Relaxed structures: P63/m PrBr3(11-20) on I-4 BAsO4(100)

1 cell of PrBr3(11-20) on 2 of BAsO4(100), with [0001] along [010]; the film is strained by +0.1% and −1.0% in the plane and +0.4% along its normal. The learned potential PET-MAD placed the film on the substrate, for up to three pairs of terminations. DFT then relaxed up to 6 Å on each side of the interface, with the rest of the substrate held and the rest of the film rigid, and the same atoms of each slab alone.

The strained slab of P63/m PrBr3(11-20) alone (30 Br and 10 Pr atoms), relaxed in r2SCAN+rVV10:
40
Lattice="4.4472 0 0 0 13.6092 0 0 0 33.6" pbc="T T F"
Br 1.63 1.618 6.781
Br 3.854 12.286 7.484
Br 3.855 8.862 7.793
Pr 3.853 1.48 8.802
Pr 1.631 10.57 8.885
Br 1.629 3.49 9.65
Br 1.63 13.418 10.076
Br 1.631 8.079 10.69
Br 3.854 10.853 10.976
Br 3.853 5.472 11.573
Br 3.853 1.849 11.943
Pr 1.629 3.771 12.817
Pr 3.854 8.336 12.82
Br 1.633 10.281 13.664
Br 1.629 6.639 14.07
Br 1.628 1.263 14.693
Br 3.853 4.044 14.924
Br 3.853 12.273 15.54
Br 3.851 8.627 15.956
Pr 3.854 1.532 16.802
Pr 1.629 10.575 16.798
Br 1.633 3.476 17.646
Br 1.629 13.443 18.052
Br 1.628 8.068 18.675
Br 3.853 10.849 18.905
Br 3.853 5.468 19.522
Br 3.851 1.823 19.938
Pr 1.629 3.771 20.78
Pr 3.854 8.336 20.784
Br 1.632 10.261 21.67
Br 1.629 6.638 22.039
Br 1.631 1.259 22.66
Br 3.855 4.043 22.918
Br 3.854 12.284 23.583
Br 3.852 8.595 23.981
Pr 3.855 1.567 24.77
Pr 1.626 10.596 24.856
Br 1.635 3.292 25.852
Br 1.633 13.449 26.161
Br 3.856 10.463 26.882
